Relaxed structures from a DFT study of perovskite SrTiO3 with 1 Mg for Ti and 2 Ta for Ti in 4 formula units; lowest arrangement found, stress-free

They can include metastable forms, forms that only their symmetry keeps from distorting, and reference structures, such as a clean host or a free molecule. Many lattices were held, and may come from another functional. Learned potentials proposed many of the starting structures, and made any amorphous part.

A crystal, started in the perovskite structure (MgSr4Ta2TiO12), loosely relaxed in PBEsol with the lattice free:
{"group": "P-1", "cell": {"a": 5.595, "b": 5.612, "c": 7.9, "alpha": 89.91, "beta": 89.95, "gamma": 89.75}, "sites": [["Mg", "1g", 0, 0.5, 0.5], ["O", "2i", 0.0151, 0.4466, 0.242], ["O", "2i", 0.2391, 0.7715, 0.4789], ["O", "2i", 0.2422, 0.7632, 0.0225], ["O", "2i", 0.2634, 0.2575, 0.9668], ["O", "2i", 0.2708, 0.2597, 0.5311], ["O", "2i", 0.4927, 0.0513, 0.2445], ["Sr", "2i", 0.0081, 0.0021, 0.7393], ["Sr", "2i", 0.4878, 0.5038, 0.2613], ["Ta", "1c", 0, 0.5, 0], ["Ta", "1f", 0.5, 0, 0.5], ["Ti", "1d", 0.5, 0, 0]]}

A crystal, started in the perovskite structure (1 Mg, 12 O, 4 Sr, 2 Ta and 1 Ti atoms), relaxed in PBEsol with the lattice free:
20
Lattice="3.9498 3.9628 0.0032 3.9617 -3.9747 -0.004 0.0008 -0.0072 -7.9011" pbc="T T T"
Sr 3.931 -0.045 -7.777
Sr 7.846 -0.043 -7.772
O 3.918 -2.112 -6.125
O 5.801 0.04 -6.061
Ta 1.983 -1.981 -5.886
Mg 5.939 -1.987 -5.887
O 2.116 -0.038 -5.71
O 3.999 2.113 -5.645
Sr 0.066 0.042 -3.998
Sr 3.983 0.044 -3.994
O 2.207 -2.164 -3.868
O 5.679 -1.821 -3.848
O 3.98 2.076 -2.187
O 2.069 -0.014 -2.122
Ti 1.977 -1.98 -1.936
Ta 5.934 -1.986 -1.936
O 3.94 -2.067 -1.682
O 5.851 0.024 -1.747
O 2.244 1.834 -0.021
O 5.711 2.173 -0.001

A crystal, started in the perovskite structure (MgSr4Ta2TiO12), relaxed in r2SCAN+rVV10 with the lattice free:
{"group": "P-1", "cell": {"a": 5.607, "b": 5.609, "c": 7.895, "alpha": 90.03, "beta": 90.03, "gamma": 90.65}, "sites": [["Mg", "1b", 0, 0, 0.5], ["O", "2i", 0.0354, 0.0373, 0.2423], ["O", "2i", 0.2521, 0.7467, 0.0011], ["O", "2i", 0.2534, 0.2523, 0.9633], ["O", "2i", 0.2549, 0.7448, 0.499], ["O", "2i", 0.2553, 0.2551, 0.5338], ["O", "2i", 0.4663, 0.4642, 0.2447], ["Sr", "2i", 0.001, 0.5011, 0.7384], ["Sr", "2i", 0.4985, 0.999, 0.2617], ["Ta", "1a", 0, 0, 0], ["Ta", "1h", 0.5, 0.5, 0.5], ["Ti", "1e", 0.5, 0.5, 0]]}

A crystal, started in the perovskite structure (MgSr4Ta2TiO12), relaxed in LDA with the lattice free:
{"group": "P-1", "cell": {"a": 5.542, "b": 5.564, "c": 7.826, "alpha": 89.9, "beta": 89.95, "gamma": 89.76}, "sites": [["Mg", "1d", 0.5, 0, 0], ["O", "2i", 0.0056, 0.4464, 0.2556], ["O", "2i", 0.2298, 0.2392, 0.9682], ["O", "2i", 0.2329, 0.2393, 0.5341], ["O", "2i", 0.2611, 0.733, 0.4756], ["O", "2i", 0.262, 0.7291, 0.0228], ["O", "2i", 0.4852, 0.0558, 0.2571], ["Sr", "2i", 0.0139, 0.9961, 0.2384], ["Sr", "2i", 0.4905, 0.4975, 0.7606], ["Ta", "1c", 0, 0.5, 0], ["Ta", "1f", 0.5, 0, 0.5], ["Ti", "1g", 0, 0.5, 0.5]]}
